Relaxed crystal structures

WF6 (Pnma), relaxed in r2SCAN+rVV10:
{"group": "Pnma", "cell": {"a": 9.204, "b": 8.422, "c": 4.875}, "sites": [["W", "4c", 0.1265, 0.25, 0.084], ["F", "4c", 0.0089, 0.25, 0.7789], ["F", "4c", 0.2434, 0.25, 0.3909], ["F", "8d", 0.0118, 0.0959, 0.2415], ["F", "8d", 0.2411, 0.0956, 0.9285]]}

WF4 (Immm), relaxed in r2SCAN+rVV10:
{"group": "Immm", "cell": {"a": 5.546, "b": 5.845, "c": 7.871}, "sites": [["W", "4e", 0.215, 0, 0], ["F", "4g", 0, 0.2754, 0], ["F", "4h", 0, 0.2741, 0.5], ["F", "8m", 0.248, 0, 0.2379]]}

WF5 (P-1), relaxed in r2SCAN+rVV10:
{"group": "P-1", "cell": {"a": 5.061, "b": 6.317, "c": 5.614, "alpha": 106.23, "beta": 107.98, "gamma": 71.42}, "sites": [["W", "2i", -0.0977, 0.2013, 0.1516], ["F", "2i", 0.2096, 0.1059, -0.0599], ["F", "2i", 0.1871, 0.0946, 0.4149], ["F", "2i", -0.3657, 0.2795, -0.1354], ["F", "2i", -0.0025, 0.477, 0.241], ["F", "2i", -0.3723, 0.2926, 0.3371]]}

W3F16 (P-1), relaxed in r2SCAN+rVV10:
{"group": "P-1", "cell": {"a": 4.999, "b": 4.945, "c": 10.666, "alpha": 85.44, "beta": 80.78, "gamma": 78.75}, "sites": [["W", "2i", -0.1138, 0.0004, 0.1244], ["W", "1h", 0.5, 0.5, 0.5], ["F", "2i", 0.2365, 0.1392, 0.0323], ["F", "2i", 0.1004, -0.3406, 0.1434], ["F", "2i", -0.3081, 0.3431, 0.0873], ["F", "2i", -0.0133, 0.1212, 0.2661], ["F", "2i", -0.426, -0.1187, 0.2084], ["F", "2i", 0.5758, 0.6091, 0.6495], ["F", "2i", 0.1865, 0.3886, 0.586], ["F", "2i", 0.7009, 0.1537, 0.5289]]}

WCl2F2 (Immm), relaxed in r2SCAN+rVV10:
{"group": "Immm", "cell": {"a": 6.268, "b": 7.423, "c": 7.652}, "sites": [["W", "4e", 0.2028, 0, 0], ["Cl", "4i", 0, 0, 0.2578], ["Cl", "4j", 0.5, 0, 0.2132], ["F", "8n", 0.2323, 0.2542, 0]]}

WClF3 (Immm), relaxed in r2SCAN:
{"group": "Immm", "cell": {"a": 5.91, "b": 7.034, "c": 8.413}, "sites": [["W", "4e", 0.2963, 0, 0], ["Cl", "4g", 0, 0.2417, 0], ["F", "4h", 0, 0.2679, 0.5], ["F", "8m", 0.2688, 0, 0.2235]]}

WF4 (P-1), relaxed in r2SCAN:
{"group": "P-1", "cell": {"a": 4.603, "b": 5.356, "c": 5.788, "alpha": 71.88, "beta": 89.92, "gamma": 84.04}, "sites": [["W", "2i", 0.25, -0.0015, 0.1148], ["F", "2i", 0.1327, -0.2521, -0.0652], ["F", "2i", 0.6316, -0.2553, 0.2059], ["F", "2i", 0.3679, 0.2255, 0.2711], ["F", "2i", 0.1313, -0.2302, 0.3996]]}

W3Cl2F14 (P-1), relaxed in r2SCAN+rVV10:
{"group": "P-1", "cell": {"a": 6.214, "b": 7.469, "c": 13.824, "alpha": 82.47, "beta": 96.55, "gamma": 90.53}, "sites": [["W", "2i", 0.2041, 0.0012, 0], ["W", "2i", 0.336, 0.166, 0.3435], ["W", "2i", 0.8359, 0.6601, 0.3423], ["Cl", "2i", 0.0046, 0.2652, 0.0019], ["Cl", "2i", 0.5001, 0.2217, 0.0015], ["F", "2i", 0.271, -0.048, 0.1372], ["F", "2i", -0.2023, -0.0245, 0.1373], ["F", "2i", 0.5711, 0.1456, 0.4381], ["F", "2i", 0.1497, 0.1282, 0.4384], ["F", "2i", 0.1033, 0.196, 0.2476], ["F", "2i", 0.5186, 0.2051, 0.247], ["F", "2i", 0.3296, 0.4107, 0.3504], ["F", "2i", 0.3433, -0.0788, 0.3391], ["F", "2i", 0.0699, 0.6509, 0.4372], ["F", "2i", 0.6484, 0.6353, 0.4369], ["F", "2i", 0.6048, 0.6681, 0.2458], ["F", "2i", 0.0203, 0.6765, 0.2463], ["F", "2i", 0.8274, 0.9068, 0.3386], ["F", "2i", 0.845, 0.412, 0.349]]}

WPF5 (P-1), relaxed in r2SCAN:
{"group": "P-1", "cell": {"a": 6.557, "b": 7.381, "c": 6.964, "alpha": 55.08, "beta": 62.71, "gamma": 67.74}, "sites": [["W", "2i", 0.2366, 0.002, -0.0014], ["P", "2i", -0.1015, 0.264, -0.0266], ["F", "2i", -0.2313, 0.3401, 0.1739], ["F", "2i", -0.0941, 0.5008, -0.2599], ["F", "2i", 0.1626, -0.1191, 0.3373], ["F", "2i", 0.3835, 0.1368, -0.3415], ["F", "2i", 0.4324, 0.1839, -0.0168]]}

WTeF4 (I4mm), relaxed in r2SCAN+rVV10:
{"group": "I4mm", "cell": {"a": 6.448, "c": 6.101}, "sites": [["W", "2a", 0, 0, 0], ["Te", "2a", 0, 0, 0.3965], ["F", "8d", 0.2781, 0, 0.9196]]}

W3TeF16 (P1), no spin, relaxed in r2SCAN+rVV10:
{"group": "P1", "cell": {"a": 4.93, "b": 4.921, "c": 13.605, "alpha": 79.95, "beta": 93.44, "gamma": 78.58}, "sites": [["W", "1a", 0.0333, 0.0127, 0.0305], ["W", "1a", 0.6223, 0.8305, 0.7473], ["W", "1a", 0.8182, 0.4524, 0.4447], ["Te", "1a", 0.218, 0.1011, 0.1896], ["F", "1a", 0.7516, 0.8268, 0.0672], ["F", "1a", 0.2463, 0.1557, 0.9342], ["F", "1a", 0.2364, 0.662, 0.0196], ["F", "1a", 0.7582, 0.3299, 0.9792], ["F", "1a", 0.7937, 0.8984, 0.8631], ["F", "1a", 0.4624, 0.7691, 0.63], ["F", "1a", 0.357, 0.695, 0.8175], ["F", "1a", 0.891, 0.9689, 0.677], ["F", "1a", 0.844, 0.4747, 0.769], ["F", "1a", 0.406, 0.1896, 0.7246], ["F", "1a", 0.979, 0.5148, 0.5619], ["F", "1a", 0.6568, 0.3951, 0.3266], ["F", "1a", 0.5483, 0.3144, 0.5134], ["F", "1a", 0.0895, 0.5857, 0.3753], ["F", "1a", 0.0364, 0.0937, 0.4659], ["F", "1a", 0.6015, 0.8125, 0.4215]]}

W3TeF16 (P1), relaxed in r2SCAN+rVV10:
{"group": "P1", "cell": {"a": 4.93, "b": 4.918, "c": 13.615, "alpha": 79.98, "beta": 93.45, "gamma": 78.51}, "sites": [["W", "1a", 0.0333, 0.0127, 0.0305], ["W", "1a", 0.6226, 0.8303, 0.7474], ["W", "1a", 0.818, 0.451, 0.4449], ["Te", "1a", 0.2181, 0.0998, 0.1898], ["F", "1a", 0.7508, 0.8279, 0.0669], ["F", "1a", 0.2469, 0.155, 0.9344], ["F", "1a", 0.2356, 0.6614, 0.0194], ["F", "1a", 0.7588, 0.3309, 0.9793], ["F", "1a", 0.794, 0.8988, 0.863], ["F", "1a", 0.4624, 0.7688, 0.6303], ["F", "1a", 0.3578, 0.6944, 0.8177], ["F", "1a", 0.891, 0.9687, 0.6771], ["F", "1a", 0.8449, 0.4743, 0.769], ["F", "1a", 0.4058, 0.1896, 0.7248], ["F", "1a", 0.9791, 0.5135, 0.5619], ["F", "1a", 0.6564, 0.3933, 0.3269], ["F", "1a", 0.548, 0.3138, 0.5137], ["F", "1a", 0.0893, 0.5838, 0.3754], ["F", "1a", 0.0363, 0.0918, 0.4661], ["F", "1a", 0.6013, 0.8116, 0.4216]]}

W4O3TeF16 (P1), relaxed in r2SCAN:
{"group": "P1", "cell": {"a": 5.174, "b": 8.772, "c": 10.343, "alpha": 112.6, "beta": 87.76, "gamma": 86.67}, "sites": [["W", "1a", 0.2748, 0.2488, 0.2248], ["W", "1a", 0.0225, 0.2154, -0.183], ["W", "1a", -0.26, -0.2516, -0.2461], ["W", "1a", 0.0079, -0.2227, 0.1451], ["Te", "1a", 0.3969, 0.2856, 0.4588], ["O", "1a", 0.1328, 0.3965, -0.1705], ["O", "1a", -0.3615, -0.2811, -0.4053], ["O", "1a", -0.0922, -0.4084, 0.125], ["F", "1a", 0.132, 0.0323, 0.166], ["F", "1a", -0.1208, -0.0389, -0.1999], ["F", "1a", 0.1354, 0.202, -0.015], ["F", "1a", -0.1094, -0.2098, -0.0266], ["F", "1a", 0.3694, 0.4399, 0.2085], ["F", "1a", -0.3477, -0.4447, -0.2309], ["F", "1a", -0.1292, 0.1527, -0.3529], ["F", "1a", 0.1542, -0.1631, 0.3148], ["F", "1a", 0.5582, 0.1314, 0.1082], ["F", "1a", -0.543, -0.1337, -0.1301], ["F", "1a", -0.069, 0.3308, 0.2543], ["F", "1a", 0.083, -0.3365, -0.2921], ["F", "1a", 0.3061, 0.0693, -0.2755], ["F", "1a", -0.2875, -0.0872, 0.2326], ["F", "1a", -0.3045, 0.2804, -0.0929], ["F", "1a", 0.3327, -0.2825, 0.0517]]}

W3TeF16 (P-1), no spin, relaxed in r2SCAN+rVV10:
{"group": "P-1", "cell": {"a": 4.934, "b": 4.953, "c": 25.651, "alpha": 89.31, "beta": 93.96, "gamma": 81.16}, "sites": [["W", "2i", 0.0526, 0.0874, 0.3818], ["W", "2i", 0.6587, 0.7712, 0.2352], ["W", "2i", 0.8859, 0.2574, 0.0784], ["Te", "2i", 0.2358, 0.249, 0.4648], ["F", "2i", 0.7693, 0.9127, 0.4028], ["F", "2i", 0.2691, 0.1889, 0.3309], ["F", "2i", 0.2486, 0.7388, 0.3764], ["F", "2i", 0.7861, 0.3744, 0.3569], ["F", "2i", 0.8196, 0.897, 0.2961], ["F", "2i", 0.5095, 0.6508, 0.174], ["F", "2i", 0.3867, 0.6627, 0.2716], ["F", "2i", 0.9349, 0.8845, 0.1994], ["F", "2i", 0.8723, 0.4356, 0.247], ["F", "2i", 0.451, 0.1102, 0.2232], ["F", "2i", 0.033, 0.3805, 0.1398], ["F", "2i", 0.7391, 0.1342, 0.0169], ["F", "2i", 0.6082, 0.1452, 0.1136], ["F", "2i", 0.1631, 0.3704, 0.0431], ["F", "2i", 0.0972, 0.9203, 0.0909], ["F", "2i", 0.6744, 0.5945, 0.0658]]}

W3SeF16 (P1), relaxed in r2SCAN:
{"group": "P1", "cell": {"a": 5.112, "b": 5.09, "c": 13.466, "alpha": 80.44, "beta": 94.27, "gamma": 78.54}, "sites": [["W", "1a", 0.034, 0.0127, 0.0315], ["W", "1a", 0.6288, 0.8341, 0.7413], ["W", "1a", 0.808, 0.4489, 0.4263], ["Se", "1a", 0.2097, 0.0965, 0.176], ["F", "1a", 0.7597, 0.8414, 0.0699], ["F", "1a", 0.2351, 0.1441, 0.933], ["F", "1a", 0.2237, 0.67, 0.0217], ["F", "1a", 0.7689, 0.3201, 0.9789], ["F", "1a", 0.797, 0.8963, 0.8597], ["F", "1a", 0.4694, 0.7773, 0.6223], ["F", "1a", 0.3731, 0.7054, 0.8114], ["F", "1a", 0.8876, 0.9652, 0.6714], ["F", "1a", 0.8405, 0.4889, 0.7625], ["F", "1a", 0.4227, 0.1825, 0.7194], ["F", "1a", 0.9676, 0.5093, 0.5451], ["F", "1a", 0.6468, 0.3904, 0.3077], ["F", "1a", 0.5498, 0.3182, 0.4962], ["F", "1a", 0.067, 0.5773, 0.3565], ["F", "1a", 0.0184, 0.1018, 0.4482], ["F", "1a", 0.5991, 0.7969, 0.4038]]}

W3SeF16 (P1), relaxed in r2SCAN+rVV10:
{"group": "P1", "cell": {"a": 4.933, "b": 4.928, "c": 12.997, "alpha": 79.86, "beta": 93.66, "gamma": 78.52}, "sites": [["W", "1a", 0.034, 0.0127, 0.0315], ["W", "1a", 0.619, 0.8323, 0.7372], ["W", "1a", 0.8129, 0.4583, 0.4208], ["Se", "1a", 0.2139, 0.1075, 0.1788], ["F", "1a", 0.761, 0.8222, 0.0762], ["F", "1a", 0.2365, 0.1555, 0.927], ["F", "1a", 0.2409, 0.6633, 0.0213], ["F", "1a", 0.7515, 0.3241, 0.9779], ["F", "1a", 0.7903, 0.8942, 0.8601], ["F", "1a", 0.4581, 0.7749, 0.614], ["F", "1a", 0.3543, 0.6949, 0.81], ["F", "1a", 0.888, 0.9721, 0.665], ["F", "1a", 0.841, 0.4769, 0.7589], ["F", "1a", 0.4037, 0.1914, 0.7144], ["F", "1a", 0.9772, 0.5156, 0.544], ["F", "1a", 0.6475, 0.407, 0.297], ["F", "1a", 0.5438, 0.3205, 0.4928], ["F", "1a", 0.0837, 0.5909, 0.3484], ["F", "1a", 0.0295, 0.099, 0.4426], ["F", "1a", 0.5987, 0.8189, 0.399]]}

W3SeF16 (P-1), relaxed in r2SCAN+rVV10:
{"group": "P-1", "cell": {"a": 4.907, "b": 4.917, "c": 25.146, "alpha": 90.13, "beta": 94.86, "gamma": 80.1}, "sites": [["W", "2i", 0.082, 0.1122, 0.3911], ["W", "2i", 0.6846, 0.7895, 0.2412], ["W", "2i", 0.8944, 0.2631, 0.0804], ["Se", "2i", 0.2498, 0.2639, 0.4685], ["F", "2i", 0.7902, 0.9491, 0.4103], ["F", "2i", 0.3023, 0.2028, 0.3397], ["F", "2i", 0.2762, 0.7558, 0.3866], ["F", "2i", 0.8171, 0.4054, 0.364], ["F", "2i", 0.8526, 0.919, 0.3029], ["F", "2i", 0.5281, 0.6662, 0.1789], ["F", "2i", 0.4161, 0.6853, 0.2788], ["F", "2i", 0.9581, 0.8977, 0.2041], ["F", "2i", 0.9035, 0.4493, 0.2529], ["F", "2i", 0.4722, 0.133, 0.229], ["F", "2i", 0.0501, 0.389, 0.1427], ["F", "2i", 0.7391, 0.1372, 0.0179], ["F", "2i", 0.6207, 0.155, 0.117], ["F", "2i", 0.1676, 0.3718, 0.0436], ["F", "2i", 0.1113, 0.9216, 0.0928], ["F", "2i", 0.6773, 0.6047, 0.068]]}

W3SeF16 (P-1), relaxed in r2SCAN+rVV10:
{"group": "P-1", "cell": {"a": 4.954, "b": 4.931, "c": 25.53, "alpha": 89.14, "beta": 85.74, "gamma": 78.42}, "sites": [["W", "2i", -0.0899, 0.0343, 0.0689], ["W", "2i", 0.5124, 0.6899, 0.2625], ["W", "2i", 0.1715, 0.2288, 0.4209], ["Se", "2i", 0.0255, 0.2133, 0.1414], ["F", "2i", -0.3727, -0.1385, 0.0931], ["F", "2i", 0.1407, -0.3103, 0.0646], ["F", "2i", -0.3452, 0.3201, 0.0434], ["F", "2i", 0.1672, 0.1378, 0.0157], ["F", "2i", 0.6179, 0.8104, 0.3243], ["F", "2i", 0.406, 0.5743, 0.2006], ["F", "2i", 0.2111, 0.5888, 0.2984], ["F", "2i", 0.8153, 0.786, 0.2265], ["F", "2i", 0.719, 0.3422, 0.2735], ["F", "2i", 0.3084, 1.0391, 0.2517], ["F", "2i", 0.2747, 0.3557, 0.4822], ["F", "2i", 0.0679, 0.1022, 0.3595], ["F", "2i", 0.8698, 0.1301, 0.457], ["F", "2i", 0.4732, 0.327, 0.3846], ["F", "2i", 0.3787, 0.8834, 0.4332], ["F", "2i", 0.9645, 0.5743, 0.4086]]}
